Relaxed structures from a DFT study of a regular Al-O bond near the interface of Al2O3 on Ge(001)

They can include metastable forms and reference structures, such as a clean host or a free molecule. Learned potentials proposed many of the starting structures, and made any amorphous part.

A reaction's end (Al52Ge96H6O90), relaxed in HSE06:
244
Lattice="11.3521 0 0 0 11.3521 0 0.9681 0.4424 29.8057" pbc="T T T"
O 8.53 8.744 0.082
Ge 5.007 10.564 0.444
Ge 2.055 1.96 0.531
Ge 4.384 4.236 0.487
Ge 7.463 1.427 0.679
Ge 10.598 4.884 0.747
Ge 1.075 6.553 0.813
Ge 7.466 7.454 0.821
Ge 9.876 9.712 0.865
Ge 3.346 0.321 1.903
Ge 5.968 2.942 1.918
Ge 0.306 3.045 1.936
Ge 3.075 5.75 1.961
Ge 5.84 8.801 1.989
Ge 8.845 5.863 2.104
Ge 0.237 8.483 2.075
Ge 8.777 0.077 2.179
Ge 1.753 10.129 3.226
Ge 4.47 7.261 3.34
Ge 10.285 1.562 3.392
Ge 7.335 4.416 3.37
Ge 4.634 1.603 3.506
Ge 1.763 4.321 3.476
Ge 7.342 10.015 3.542
Ge 10.187 7.24 3.625
Ge 0.362 0.142 4.783
Ge 8.799 2.984 4.783
Ge 5.934 5.861 4.786
Ge 3.084 8.692 4.767
Ge 5.985 0.14 4.912
Ge 3.164 2.955 4.913
Ge 0.315 5.758 4.876
Ge 8.773 8.66 4.978
Ge 1.7 7.254 6.245
Ge 4.52 10.062 6.246
Ge 1.733 1.529 6.292
Ge 7.418 1.574 6.279
Ge 4.562 4.436 6.264
Ge 10.215 4.369 6.258
Ge 7.344 7.21 6.308
Ge 10.255 10.116 6.26
Ge 8.84 0.164 7.697
Ge 0.28 2.962 7.676
Ge 5.978 2.999 7.676
Ge 3.13 5.842 7.671
Ge 8.806 5.792 7.678
Ge 0.276 8.654 7.676
Ge 5.935 8.664 7.686
Ge 3.143 11.463 7.698
Ge 4.563 1.554 9.104
Ge 10.239 1.571 9.13
Ge 1.703 4.404 9.089
Ge 7.41 4.384 9.103
Ge 4.533 7.249 9.102
Ge 10.207 7.226 9.113
Ge 1.704 10.06 9.086
Ge 7.386 10.08 9.095
Ge 6.009 0.169 10.544
Ge 3.09 2.941 10.509
Ge 8.805 2.971 10.54
Ge 5.989 5.831 10.463
Ge 11.647 5.818 10.54
Ge 3.095 8.647 10.502
Ge 8.782 8.648 10.532
Ge 11.675 11.497 10.498
Ge 4.561 4.399 11.814
Ge 4.511 10.082 11.871
Ge 10.23 10.117 11.881
Ge 1.685 1.526 12.004
Ge 7.435 1.57 12.018
Ge 10.252 4.351 11.954
Ge 7.35 7.213 11.959
Ge 1.692 7.276 11.976
Ge 3.172 5.779 13.247
Ge 5.933 3.053 13.308
Ge 8.827 5.778 13.332
Ge 5.866 8.667 13.302
Ge 11.619 8.773 13.358
Ge 3.14 11.437 13.388
Ge 8.956 11.522 13.409
Ge 11.55 2.866 13.46
Ge 1.802 4.317 14.636
Ge 7.356 10.1 14.584
Ge 4.644 1.504 14.717
Ge 4.471 7.202 14.749
Ge 10.184 7.313 14.694
Ge 7.45 4.322 14.786
Ge 1.65 10.157 14.917
Ge 10.127 1.621 15.153
Ge 11.781 5.9 15.833
Ge 6.444 0.496 15.964
Ge 6.257 6.062 15.996
Ge 8.543 8.593 16.028
Ge 3.101 2.794 16.105
Ge 2.786 8.362 16.154
Ge 7.927 2.462 16.372
Ge 0.577 0.438 16.563
O 7.417 7.289 16.658
O 1.515 7.067 16.821
H 11.078 5.213 17.016
O 1.765 1.91 17.08
O 6.379 3.133 17.381
O 9.089 9.505 17.38
H 5.941 11.501 17.352
O 3.605 9.122 17.457
O 3.58 3.541 17.644
O 5.787 5.845 17.723
H 8.942 5.392 17.839
H 8.479 4.814 17.913
O 8.697 2.29 18.05
O 11.717 10.989 18.072
O 6.478 9.168 18.228
Al 5.253 4.217 18.399
Al 6.6 7.359 18.545
Al 1.841 3.144 18.572
Al 1.001 6.755 18.588
Al 4.781 9.176 18.695
O 1.69 5.084 18.804
Al 7.042 2.381 18.974
O 11.408 3.057 18.976
Al 8.355 9.367 18.992
O 5.792 1.228 19.199
O 1.273 8.325 19.181
O 10.764 6.209 19.334
O 8.146 7.573 19.383
Al 11.703 9.776 19.375
Al 9.862 2.213 19.533
O 5.056 7.673 19.572
O 6.59 3.917 19.735
O 4.364 4.77 19.825
O 10.071 9.156 19.828
O 4.452 10.383 19.936
Al 11.197 4.572 20.027
O 7.721 10.642 20.062
O 2.489 3.004 20.224
Al 6.033 11.262 20.22
O 8.109 1.875 20.343
Al 2.707 4.917 20.329
Al 9.791 7.434 20.33
O 10.269 0.695 20.555
O 9.76 3.732 20.668
O 1.36 10.689 20.694
Al 5.616 4.417 21.136
O 2.949 6.566 21.08
Al 3.095 10.466 21.095
O 1.058 4.955 21.274
Al 4.521 7.487 21.261
Al 8.554 11.659 21.351
Al 8.398 3.113 21.596
Al 11.623 0.434 21.652
O 5.651 6.118 21.692
O 11.162 7.365 21.721
O 8.772 6.974 21.816
Al 2.724 2.383 21.873
Al 1.39 6.598 21.923
O 3.446 0.645 22.017
O 3.511 8.979 22.009
O 6.257 11.502 21.993
O 4.56 3.293 22.062
O 6.242 8.501 22.114
O 0.971 1.886 22.325
O 7.258 4.209 22.33
Al 7.069 6.969 22.282
O 8.812 1.67 22.567
O 8.5 10.334 22.679
Al 4.902 0.585 23.061
Al 10.033 7.094 23.055
Al 6.759 9.86 23.107
O 11.276 10.88 23.155
O 2.577 3.238 23.499
O 1.706 6.683 23.583
Al 4.298 3.446 23.809
Al 3.855 9.054 23.764
O 5.109 10.365 23.869
Al 0.898 2.682 24.049
O 7.39 6.429 23.95
Al 9.762 10.241 23.966
Al 7.108 4.575 24.092
O 10.377 5.777 24.231
O 10.003 8.448 24.175
O 4.827 1.815 24.31
Al 8.867 1.827 24.28
O 10.297 2.884 24.421
O 4.427 7.584 24.395
O 5.301 4.76 24.524
O 7.372 2.752 24.553
O 2.588 10.01 24.641
Al 1.047 10.903 24.562
Al 12.121 5.915 24.726
O 7.131 9.105 24.834
O 9.031 11.558 24.985
O 1.316 1.224 25.052
O 0.867 4.23 25.18
Al 9.932 4.384 25.385
Al 4.895 6.326 25.442
Al 7.633 7.455 25.371
O 11.215 10.056 25.581
O 8.154 4.695 25.66
Al 10.711 8.248 25.934
Al 5.174 1.455 26.052
O 12.016 6.978 26.136
O 6.579 11.718 26.169
Al 7.305 3.22 26.307
Al 6.414 9.964 26.264
O 9.037 7.628 26.404
Al 3.241 10.142 26.365
O 3.714 0.578 26.463
O 6.334 6.87 26.472
O 2.75 3.092 26.679
O 3.76 5.869 26.725
Al 8.395 11.661 26.714
Al 2.112 1.435 26.754
O 5.67 2.955 26.813
O 8.518 2.129 26.882
Al 0.899 3.83 26.956
O 10.442 4.044 27.043
O 2.753 8.505 26.968
O 4.873 9.6 26.954
O 1.686 10.968 27.223
Al 2.137 6.834 27.269
O 7.908 9.952 27.316
Al 11.257 10.562 27.431
O 11.925 2.158 27.482
Al 3.432 4.353 27.629
O 10.698 8.899 27.647
O 9.975 11.729 27.574
Al 10.13 2.262 27.756
O 1.754 5.09 27.864
Al 8.97 8.656 27.932
Al 6.386 6.822 28.28
Al 3.875 8.613 28.432
O 6.233 5.196 28.894
O 7.993 7.463 28.903
H 5.538 10.508 28.899
O 2.582 1.358 29.015
O 2.542 7.32 28.975
Al 2.126 11.036 28.989
O 5.241 7.791 29.065
H 10.982 5.037 29.183
O 11.765 10.775 29.296
O 9.579 2.589 29.412
O 3.942 3.774 29.379
O 3.289 9.92 29.45
O 7.292 0.747 29.702

A reaction's end (Al52Ge96H6O90), relaxed in HSE06:
244
Lattice="11.3521 0 0 0 11.3521 0 0.9681 0.4424 29.8057" pbc="T T T"
O 8.524 8.751 0.085
Ge 5.005 10.572 0.428
Ge 2.061 1.967 0.523
Ge 4.39 4.24 0.487
Ge 7.461 1.426 0.682
Ge 10.592 4.887 0.729
Ge 1.071 6.551 0.817
Ge 7.46 7.455 0.825
Ge 9.874 9.714 0.87
Ge 3.342 0.32 1.892
Ge 5.964 2.938 1.913
Ge 0.295 3.042 1.912
Ge 3.069 5.742 1.959
Ge 5.826 8.803 1.973
Ge 8.84 5.858 2.092
Ge 0.23 8.478 2.074
Ge 8.764 0.07 2.179
Ge 1.745 10.127 3.21
Ge 4.458 7.262 3.322
Ge 10.275 1.561 3.373
Ge 7.328 4.413 3.356
Ge 4.624 1.6 3.496
Ge 1.748 4.31 3.462
Ge 7.326 10.006 3.533
Ge 10.175 7.232 3.616
Ge 3.069 8.685 4.748
Ge 0.348 0.136 4.76
Ge 8.787 2.977 4.764
Ge 5.918 5.855 4.759
Ge 5.969 0.131 4.9
Ge 3.147 2.945 4.898
Ge 0.3 5.747 4.863
Ge 8.755 8.648 4.964
Ge 4.546 4.433 6.237
Ge 10.197 4.356 6.239
Ge 1.685 7.246 6.223
Ge 4.502 10.05 6.227
Ge 10.24 10.108 6.233
Ge 1.714 1.516 6.27
Ge 7.405 1.567 6.257
Ge 7.323 7.193 6.282
Ge 5.96 2.995 7.643
Ge 3.11 5.829 7.646
Ge 0.257 8.645 7.648
Ge 8.824 0.152 7.67
Ge 0.257 2.943 7.651
Ge 8.777 5.773 7.653
Ge 5.914 8.642 7.655
Ge 3.118 11.448 7.673
Ge 4.536 1.553 9.055
Ge 10.218 1.554 9.108
Ge 1.677 4.387 9.055
Ge 7.389 4.363 9.086
Ge 4.514 7.231 9.075
Ge 10.177 7.214 9.068
Ge 1.679 10.048 9.065
Ge 7.365 10.058 9.051
Ge 5.96 5.807 10.44
Ge 5.982 0.158 10.468
Ge 3.06 2.922 10.472
Ge 8.781 2.943 10.523
Ge 11.601 5.793 10.487
Ge 3.073 8.627 10.469
Ge 8.762 8.633 10.492
Ge 11.65 11.483 10.482
Ge 4.528 4.365 11.783
Ge 4.486 10.1 11.803
Ge 10.229 4.331 11.929
Ge 1.645 7.244 11.906
Ge 7.336 7.194 11.914
Ge 10.202 10.094 11.857
Ge 1.66 1.518 11.985
Ge 7.402 1.512 11.97
Ge 5.895 2.978 13.247
Ge 3.104 5.751 13.18
Ge 5.858 8.694 13.203
Ge 8.788 5.743 13.3
Ge 11.607 8.743 13.309
Ge 3.113 11.414 13.356
Ge 8.918 11.486 13.39
Ge 11.529 2.859 13.451
Ge 1.781 4.31 14.647
Ge 4.395 7.273 14.562
Ge 10.185 7.271 14.632
Ge 7.311 10.07 14.582
Ge 4.607 1.469 14.704
Ge 7.383 4.27 14.701
Ge 1.617 10.132 14.879
Ge 10.079 1.599 15.122
Ge 5.949 5.902 15.753
Ge 11.761 5.897 15.844
Ge 6.419 0.48 15.958
Ge 8.548 8.53 15.965
Ge 3.035 2.73 16.104
Ge 2.779 8.349 16.109
Ge 7.891 2.468 16.366
O 7.43 7.034 16.377
Ge 11.881 0.405 16.506
O 1.491 7.081 16.817
O 1.661 1.856 17.018
H 11.031 5.236 17.028
O 5.022 5.502 17.137
H 7.464 6.698 17.333
H 5.907 11.439 17.332
O 6.372 3.081 17.352
O 3.657 9.105 17.378
O 9.097 9.32 17.387
O 3.483 3.322 17.719
O 8.706 2.327 18.038
O 11.727 10.948 18.023
Al 5.146 4.168 18.296
H 6.959 6.114 18.442
O 6.504 9.084 18.357
Al 1.829 3.099 18.596
Al 1.028 6.786 18.6
Al 4.762 9.162 18.674
O 1.669 5.1 18.841
Al 7.047 2.402 18.965
O 11.408 3.078 18.972
Al 8.496 9.423 19.047
O 5.828 1.218 19.186
Al 6.614 7.475 19.179
O 1.391 8.338 19.203
O 10.787 6.285 19.378
Al 11.82 9.798 19.362
Al 9.861 2.26 19.532
O 6.543 3.926 19.67
O 4.927 7.732 19.696
O 8.236 7.784 19.721
O 4.341 4.795 19.768
O 10.207 9.227 19.852
O 4.465 10.402 19.909
Al 11.224 4.62 20.017
O 7.794 10.707 20.043
Al 6.071 11.25 20.192
O 2.468 3.013 20.26
O 8.123 1.933 20.351
Al 2.709 4.918 20.351
Al 9.904 7.519 20.454
O 10.29 0.751 20.568
O 9.779 3.782 20.659
O 1.41 10.74 20.684
Al 5.605 4.446 21.062
Al 3.139 10.495 21.095
O 3.007 6.511 21.219
O 1.053 4.978 21.304
Al 8.579 0.36 21.359
Al 4.512 7.505 21.398
Al 8.435 3.159 21.607
O 5.758 6.156 21.597
Al 11.642 0.451 21.657
O 11.244 7.434 21.796
Al 2.729 2.393 21.896
O 8.873 6.936 21.928
O 3.484 0.668 22.023
O 4.564 3.355 22.045
Al 1.429 6.583 21.997
O 3.531 9.019 22.044
O 6.286 11.491 21.976
O 6.299 8.493 22.137
O 7.289 4.24 22.34
Al 7.152 6.961 22.319
O 0.99 1.888 22.362
O 8.834 1.709 22.579
O 8.534 10.362 22.685
Al 4.944 0.599 23.054
Al 10.123 7.105 23.136
Al 6.8 9.873 23.116
O 11.305 10.889 23.163
O 2.6 3.248 23.518
O 1.713 6.69 23.66
Al 4.323 3.469 23.796
Al 3.879 9.094 23.796
O 5.148 10.386 23.879
O 7.377 6.434 23.994
Al 9.79 10.264 23.982
Al 0.924 2.692 24.082
Al 7.125 4.58 24.103
O 10.033 8.475 24.22
O 4.861 1.836 24.294
Al 8.888 1.849 24.294
O 10.409 5.789 24.308
O 4.453 7.582 24.335
O 10.314 2.904 24.452
O 5.316 4.776 24.522
O 7.389 2.767 24.571
Al 1.07 10.923 24.577
O 2.612 10.031 24.666
Al 12.146 5.91 24.805
O 7.16 9.122 24.845
O 9.052 11.58 24.997
O 1.335 1.237 25.084
O 0.904 4.223 25.22
Al 9.938 4.391 25.428
Al 4.913 6.346 25.427
Al 7.651 7.472 25.397
O 11.242 10.083 25.604
O 8.164 4.707 25.689
Al 5.188 1.475 26.044
Al 10.732 8.269 25.971
O 6.597 0.39 26.172
O 12.03 6.993 26.195
Al 7.314 3.234 26.327
Al 6.436 9.988 26.27
O 9.053 7.644 26.43
Al 3.26 10.161 26.39
O 3.737 0.592 26.464
O 6.335 6.898 26.479
O 2.77 3.095 26.703
O 3.777 5.882 26.711
Al 8.411 11.683 26.729
Al 2.138 1.441 26.792
O 5.67 2.977 26.814
O 8.529 2.149 26.908
Al 0.929 3.83 26.993
O 2.787 8.511 26.976
O 4.896 9.615 26.954
O 10.468 4.055 27.077
O 1.711 10.972 27.246
Al 2.164 6.843 27.291
O 7.924 9.975 27.327
Al 11.275 10.588 27.446
O 11.942 2.162 27.518
Al 3.473 4.361 27.624
O 9.989 11.749 27.59
O 10.709 8.928 27.67
Al 10.146 2.276 27.782
O 1.793 5.096 27.885
Al 8.981 8.679 27.956
Al 6.39 6.834 28.285
Al 3.889 8.621 28.451
O 6.224 5.205 28.885
O 7.997 7.469 28.905
H 5.543 10.525 28.878
O 2.611 1.357 29.001
O 2.556 7.337 28.988
Al 2.139 11.039 29.012
O 5.255 7.804 29.082
H 10.979 5.056 29.16
O 11.776 10.796 29.314
O 9.588 2.6 29.435
O 3.961 3.772 29.379
O 3.305 9.927 29.468
O 7.294 0.754 29.688
